Relaxed point defects in Y5Ge2Te2 (Cmce)

Each is one defect in a periodic cell, named by the atoms that it adds and removes. Nearby atoms may have rearranged, and its site needn't be the most stable one. Unless it was free, the lattice is the bulk crystal's, which may come from another functional.

One Te vacancy (Ge12Te11Y30, net moment 11.7 μB), relaxed in r2SCAN+rVV10:
53
Lattice="0 -7.8847 7.8635 7.5537 11.8271 0 -7.5537 11.8271 0" pbc="T T T"
Te 3.088 7.892 0.006
Y -7.452 11.827 0
Te 4.499 11.827 0
Te -3.094 15.766 0.036
Y -0.012 15.767 0.001
Ge 0.002 2.823 1.103
Ge -0.009 10.707 1.106
Ge 0.016 18.61 1.103
Y -5.607 9.214 1.244
Y -1.966 13.055 1.244
Y -1.895 5.209 1.27
Y 1.887 5.223 1.285
Y 5.671 9.165 1.278
Y 1.887 13.089 1.261
Y -1.92 9.184 2.627
Y 1.888 17.032 2.643
Y -1.886 1.271 2.661
Y 1.891 1.288 2.668
Y 1.88 9.147 2.659
Y -1.869 17.044 2.67
Ge 0.031 -1.115 2.808
Ge -0.02 6.773 2.832
Ge -0.03 14.624 2.802
Te -3.103 3.937 3.934
Y -0.011 3.948 3.935
Te 3.093 3.962 3.946
Y -7.534 7.885 3.932
Te -4.455 7.885 3.932
Te 4.473 7.885 3.932
Te -3.103 11.833 3.93
Y -0.011 11.821 3.928
Te 3.093 11.808 3.917
Ge -0.02 8.997 5.032
Ge -0.03 1.146 5.062
Ge 0.031 16.885 5.055
Y -1.869 -1.275 5.193
Y 1.888 -1.262 5.221
Y -1.92 6.586 5.237
Y 1.88 6.623 5.204
Y -1.886 14.499 5.203
Y 1.891 14.481 5.195
Y -1.966 2.714 6.62
Y 1.887 2.68 6.602
Y -5.607 6.556 6.619
Y 5.671 6.605 6.586
Y 1.887 10.547 6.578
Y -1.895 10.56 6.594
Ge 0.016 -2.84 6.761
Ge -0.009 5.063 6.758
Ge 0.002 12.947 6.761
Te -3.094 0.004 7.828
Y -0.012 0.002 7.863
Te 3.088 7.878 7.857
